Relaxed structures: Fm-3m TiN(100) on Pm-3m RuAl(110)

7 cells of TiN(100) on 5 of RuAl(110), with [011] along [001]; the film is strained by +0.5% and −0.5% in the plane and +0.2% along its normal. The learned potential PET-MAD placed the film on the substrate, for up to three pairs of terminations. DFT then relaxed up to 6 Å on each side of the interface, with the rest of the substrate held and the rest of the film rigid, and the same atoms of each slab alone.

The interface (30 Al, 42 N, 30 Ru and 42 Ti atoms), relaxed in r2SCAN+rVV10:
144
Lattice="2.9786 0 0 0 21.0622 0 0 0 38.4" pbc="T T F"
Ru 0.003 2.103 7.461
Al 1.492 4.21 7.495
Ru 0.003 6.316 7.461
Al 1.492 8.422 7.495
Ru 0.003 10.528 7.461
Al 1.492 12.635 7.495
Ru 0.003 14.741 7.461
Al 1.492 16.847 7.495
Ru 0.003 18.953 7.461
Al 1.492 21.059 7.495
Al 1.491 2.102 9.533
Al 1.491 6.315 9.533
Al 1.491 10.527 9.533
Al 1.491 14.739 9.533
Al 1.491 18.952 9.533
Ru 0.002 4.208 9.567
Ru 0.002 8.421 9.567
Ru 0.002 12.633 9.567
Ru 0.002 16.845 9.567
Ru 0.002 21.058 9.567
Ru 0.001 2.105 11.636
Ru 0.001 6.317 11.636
Ru 0.001 10.53 11.636
Ru 0.001 14.742 11.636
Ru 0.001 18.955 11.636
Al 1.491 -0.002 11.652
Al 1.491 4.211 11.652
Al 1.491 8.423 11.652
Al 1.491 12.636 11.652
Al 1.491 16.848 11.652
Al 1.491 6.298 13.68
Al 1.491 14.71 13.679
Ru 0.001 16.826 13.717
Al 1.491 18.942 13.68
Al 1.491 2.076 13.782
Ru 0.001 4.168 13.797
Ru 0.001 8.422 13.798
Al 1.491 10.51 13.783
Ru 0.001 12.602 13.784
Ru 0.001 21.049 13.781
Ru 0.001 14.739 15.748
Ru 0.001 18.895 15.75
Ru 0.001 6.285 15.751
Al 1.49 16.814 15.811
Ru 0.001 2.042 15.946
Ru 0.001 10.527 15.947
Al 1.49 12.616 15.938
Al 1.49 21.011 15.932
Al 1.49 4.131 15.956
Al 1.49 8.43 15.957
Al 1.49 6.271 17.64
Al 1.49 14.819 17.638
Al 1.49 18.796 17.643
Al 1.49 1.981 17.922
Al 1.49 10.565 17.924
Ru 0.001 12.851 18.233
Ru 0.001 20.771 18.22
Ru 0.001 4.284 18.3
Ru 0.001 8.254 18.298
Ru 0.001 16.805 18.295
Ti 1.49 6.245 20.286
N 0.001 13.689 20.34
Ti 1.49 15.196 20.308
Ti 1.49 18.353 20.318
N 0.001 19.864 20.332
Ti 1.49 0.324 20.392
N 0.001 4.737 20.381
N 0.001 7.755 20.378
Ti 1.49 12.169 20.402
N 0.001 16.775 20.352
N 0.001 1.787 20.529
Ti 1.49 3.237 20.46
Ti 1.49 9.261 20.451
N 0.001 10.707 20.532
N 1.49 6.242 22.421
N 1.49 15.257 22.401
Ti 0.001 16.771 22.417
N 1.49 18.29 22.403
N 1.49 0.231 22.49
Ti 0.001 1.73 22.548
N 1.49 3.252 22.517
Ti 0.001 4.766 22.506
Ti 0.001 7.721 22.505
N 1.49 9.232 22.514
N 1.49 12.252 22.493
Ti 0.001 13.747 22.499
Ti 0.001 19.804 22.5
Ti 0.001 10.748 22.55
Ti 1.49 0.207 24.606
N 0.001 1.729 24.647
Ti 1.49 3.248 24.612
N 0.001 4.739 24.611
Ti 1.49 6.239 24.602
N 0.001 7.739 24.61
Ti 1.49 9.23 24.613
N 0.001 10.749 24.648
Ti 1.49 12.27 24.606
N 0.001 13.769 24.602
Ti 1.49 15.276 24.578
N 0.001 16.77 24.571
Ti 1.49 18.264 24.574
N 0.001 19.771 24.602
N 1.491 0.219 26.699
Ti 0 1.725 26.729
N 1.491 3.228 26.699
Ti 0 4.734 26.729
N 1.491 6.237 26.699
Ti 0 7.742 26.729
N 1.491 9.246 26.699
Ti 0 10.751 26.729
N 1.491 12.255 26.699
Ti 0 13.76 26.729
N 1.491 15.264 26.699
Ti 0 16.769 26.729
N 1.491 18.273 26.699
Ti 0 19.778 26.729
Ti 1.49 0.218 28.808
N 0.002 1.723 28.828
Ti 1.49 3.227 28.808
N 0.002 4.732 28.828
Ti 1.49 6.236 28.808
N 0.002 7.741 28.828
Ti 1.49 9.245 28.808
N 0.002 10.75 28.828
Ti 1.49 12.254 28.808
N 0.002 13.759 28.828
Ti 1.49 15.263 28.808
N 0.002 16.768 28.828
Ti 1.49 18.272 28.808
N 0.002 19.777 28.828
Ti 0.003 1.722 30.809
Ti 0.003 4.731 30.809
Ti 0.003 7.74 30.809
Ti 0.003 10.749 30.809
Ti 0.003 13.758 30.809
Ti 0.003 16.767 30.809
Ti 0.003 19.776 30.809
N 1.493 0.22 30.991
N 1.493 3.229 30.991
N 1.493 6.238 30.991
N 1.493 9.247 30.991
N 1.493 12.256 30.991
N 1.493 15.265 30.991
N 1.493 18.273 30.991

The strained slab of Fm-3m TiN(100) alone (42 N and 42 Ti atoms), relaxed in r2SCAN+rVV10:
84
Lattice="2.9786 0 0 0 21.0622 0 0 0 24" pbc="T T F"
N 0 1.574 6.683
N 0 4.583 6.683
N 0 7.592 6.683
N 0 10.6 6.683
N 0 13.609 6.683
N 0 16.618 6.684
N 0 19.627 6.683
Ti 1.489 0.069 6.855
Ti 1.49 3.078 6.856
Ti 1.489 6.087 6.856
Ti 1.489 9.096 6.855
Ti 1.489 12.105 6.855
Ti 1.489 15.114 6.855
Ti 1.489 18.123 6.855
N 1.489 0.07 8.828
N 1.489 3.078 8.828
N 1.489 6.087 8.828
N 1.489 9.096 8.828
N 1.489 12.105 8.828
N 1.489 15.114 8.828
N 1.489 18.123 8.828
Ti 0 1.574 8.874
Ti 0 4.583 8.874
Ti 0 7.592 8.874
Ti 0 10.6 8.874
Ti 0 13.61 8.874
Ti 0 16.618 8.874
Ti 0 19.627 8.874
Ti 1.49 0.069 10.921
Ti 1.49 3.079 10.922
Ti 1.49 6.087 10.921
Ti 1.49 9.097 10.921
Ti 1.49 12.105 10.921
Ti 1.49 15.114 10.922
Ti 1.49 18.123 10.921
N 0 1.574 10.977
N 0 4.583 10.977
N 0 7.592 10.977
N 0 10.601 10.977
N 0 13.61 10.977
N 0 16.618 10.977
N 0 19.627 10.977
N 1.491 0.069 13.044
N 1.491 3.078 13.044
N 1.491 6.087 13.044
N 1.491 9.096 13.044
N 1.491 12.105 13.044
N 1.491 15.114 13.044
N 1.491 18.123 13.044
Ti 2.978 1.575 13.074
Ti 2.978 4.584 13.074
Ti 2.978 7.593 13.074
Ti 2.978 10.601 13.074
Ti 2.978 13.61 13.074
Ti 2.978 16.619 13.074
Ti 2.978 19.628 13.074
Ti 1.489 0.069 15.154
N 0.002 1.573 15.174
Ti 1.489 3.077 15.154
N 0.002 4.582 15.174
Ti 1.489 6.086 15.154
N 0.002 7.591 15.174
Ti 1.489 9.095 15.154
N 0.002 10.6 15.174
Ti 1.489 12.104 15.154
N 0.002 13.609 15.174
Ti 1.489 15.113 15.154
N 0.002 16.618 15.174
Ti 1.489 18.122 15.154
N 0.002 19.627 15.174
Ti 0.002 1.573 17.155
Ti 0.002 4.581 17.155
Ti 0.002 7.59 17.155
Ti 0.002 10.599 17.155
Ti 0.002 13.608 17.155
Ti 0.002 16.617 17.155
Ti 0.002 19.626 17.155
N 1.493 0.07 17.337
N 1.493 3.079 17.337
N 1.493 6.088 17.337
N 1.493 9.097 17.337
N 1.493 12.106 17.337
N 1.493 15.115 17.337
N 1.493 18.123 17.337
